Relaxed point defects in ZnN3InSn (Pnnm)

Each is one defect in a periodic cell, named by the atoms that it adds and removes. Nearby atoms may have rearranged, and its site needn't be the most stable one. Unless it was free, the lattice is the bulk crystal's, which may come from another functional.

One interstitial Cu atom (CuIn16N48Sn16Zn16), relaxed in r2SCAN with the lattice free:
97
Lattice="0.0159 5.637 6.873 -0.0159 -5.637 6.873 17.819 -16.8608 0" pbc="T T T"
Zn 16.787 -15.889 0.009
N 15.863 -15.213 1.695
N 13.901 -12.456 1.717
N 9.938 -9.52 1.729
N 7.88 -7.349 1.723
N 3.883 -4.377 1.719
N 1.88 -1.643 1.736
N 16.767 -18.007 3.441
Zn 16.515 -16.035 3.441
In 12.762 -13.116 3.441
N 10.767 -12.371 3.441
Sn 10.771 -10.307 3.441
N 12.777 -9.65 3.441
N 5.053 -7.213 3.441
Sn 7.06 -6.561 3.441
N 7.048 -4.496 3.441
In 5.048 -3.753 3.441
Zn 0.995 -0.969 3.441
N 1.054 1.199 3.441
Cu 0.009 2.814 3.441
N 1.88 -1.643 5.146
Sn 15.924 -18.792 5.167
In 13.857 -15.952 5.179
N 15.863 -15.213 5.187
Zn 9.916 -13.066 5.155
Sn 15.874 -13.129 5.214
N 13.901 -12.456 5.165
In 13.924 -10.279 5.157
N 9.938 -9.52 5.153
Zn 7.888 -9.441 5.155
Zn 9.932 -7.429 5.155
N 7.88 -7.349 5.159
In 3.948 -6.554 5.179
N 3.883 -4.377 5.163
Zn 7.904 -3.803 5.155
Sn 1.88 -3.714 5.167
In 3.912 -0.953 5.157
Sn 1.962 1.897 5.214
N 16.784 -17.989 6.869
Zn 16.787 -15.889 6.873
N 12.741 -15.285 6.891
In 12.749 -13.112 6.884
N 10.755 -12.37 6.879
N 16.8 -12.352 6.886
Sn 7.051 -12.2 6.872
Sn 10.753 -10.306 6.872
N 7.05 -10.136 6.879
N 12.757 -9.648 6.864
In 5.055 -9.394 6.884
In 12.765 -7.475 6.871
N 5.063 -7.221 6.891
N 10.771 -6.733 6.876
Sn 7.067 -6.563 6.883
Sn 10.769 -4.669 6.883
N 1.02 -4.518 6.869
N 7.065 -4.499 6.876
In 5.071 -3.757 6.871
N 5.079 -1.584 6.864
Zn 1.034 -0.98 6.882
N 1.036 1.119 6.886
Zn 1.049 4.657 6.873
Sn 15.858 -18.766 8.541
Sn 1.946 -3.74 8.541
In 13.908 -15.916 8.598
N 15.941 -15.226 8.609
Sn 15.94 -13.155 8.588
Zn 9.916 -13.066 8.6
N 13.937 -12.492 8.592
In 13.872 -10.315 8.577
N 9.94 -9.52 8.596
Zn 7.888 -9.44 8.6
Zn 9.932 -7.429 8.6
N 7.882 -7.35 8.602
In 3.896 -6.59 8.598
N 3.919 -4.413 8.59
Zn 7.904 -3.804 8.6
N 1.957 -1.656 8.568
In 3.964 -0.917 8.577
Sn 1.896 1.923 8.588
N 16.766 -18.068 10.314
Zn 16.825 -15.901 10.314
In 12.772 -13.116 10.314
N 10.772 -12.373 10.314
Sn 10.76 -10.308 10.314
N 12.767 -9.656 10.314
N 5.043 -7.219 10.314
Sn 7.049 -6.562 10.314
N 7.053 -4.498 10.314
In 5.058 -3.753 10.314
Zn 1.305 -0.834 10.314
N 1.053 1.138 10.314
N 15.941 -15.226 12.019
N 13.937 -12.492 12.036
N 9.94 -9.52 12.032
N 7.882 -7.35 12.026
N 3.919 -4.413 12.038
N 1.957 -1.656 12.06
